Relaxed crystal structures

BeWSiO6 (P312), relaxed in r2SCAN:
{"group": "P312", "cell": {"a": 4.57, "c": 4.227}, "sites": [["Be", "1c", "1/3", "2/3", 0], ["Si", "1e", "2/3", "1/3", 0], ["W", "1b", 0, 0, 0.5], ["O", "6l", 0.3452, 0.0102, 0.2327]]}

MgWSiO6 (P312), relaxed in r2SCAN:
{"group": "P312", "cell": {"a": 4.771, "c": 4.262}, "sites": [["Mg", "1c", "1/3", "2/3", 0], ["Si", "1e", "2/3", "1/3", 0], ["W", "1b", 0, 0, 0.5], ["O", "6l", 0.346, 0.0361, 0.2385]]}
